Relaxed structures: Sb2Te2Se on PbI2

In the stack, the two sheets are strained by up to about 3% to share a cell.

The stack (I14Pb7Sb18Se9Te18), relaxed in r2SCAN+rVV10:
66
Lattice="12.321 0 0 -6.1605 10.6703 0 0 0 28.5714" pbc="T T F"
I 5.28 1.017 7.055
I 0.878 2.54 7.056
I 8.801 4.063 7.054
I 4.4 5.589 7.053
I -0.001 7.113 7.057
I -4.4 8.641 7.055
I 3.523 10.161 7.056
Pb -0.001 0.001 8.885
Pb 7.923 1.53 8.882
Pb 3.521 3.046 8.885
Pb -0.879 4.568 8.882
Pb 7.037 6.097 8.885
Pb 2.644 7.621 8.879
Pb -1.765 9.147 8.877
I 2.644 0.525 10.723
I 10.56 2.029 10.733
I 6.166 3.559 10.734
I 1.747 5.064 10.708
I -2.658 6.618 10.7
I 5.285 8.121 10.727
I 0.898 9.652 10.68
Te 6.473 6.095 14.449
Te 0.317 2.544 14.45
Te 4.413 2.539 14.453
Te 8.518 2.543 14.452
Te -1.728 6.091 14.48
Te 2.373 6.114 14.476
Te -3.799 9.638 14.463
Te 0.296 9.654 14.497
Te 4.408 9.664 14.457
Sb 0.308 0.171 16.228
Sb 4.415 0.171 16.236
Sb 8.53 0.174 16.235
Sb -1.741 3.725 16.228
Sb 2.364 3.721 16.226
Sb 6.472 3.727 16.217
Sb -3.801 7.286 16.229
Sb 0.31 7.281 16.247
Sb 4.416 7.285 16.227
Se 2.357 1.36 18.045
Se 6.468 1.355 18.046
Se 10.579 1.351 18.041
Se 0.309 4.908 18.047
Se 4.416 4.915 18.047
Se 8.524 4.907 18.046
Se -1.745 8.471 18.048
Se 2.369 8.472 18.045
Se 6.477 8.473 18.044
Sb 0.311 2.541 19.861
Sb 4.418 2.541 19.86
Sb 8.525 2.543 19.861
Sb -1.743 6.097 19.861
Sb 2.365 6.098 19.862
Sb 6.47 6.098 19.86
Sb -3.799 9.653 19.862
Sb 0.31 9.655 19.863
Sb 4.416 9.656 19.861
Te 0.31 0.17 21.625
Te 4.419 0.17 21.623
Te 8.526 0.169 21.624
Te -1.745 3.727 21.624
Te 2.362 3.727 21.623
Te 6.471 3.726 21.622
Te -3.796 7.285 21.623
Te 0.309 7.283 21.624
Te 4.417 7.283 21.624
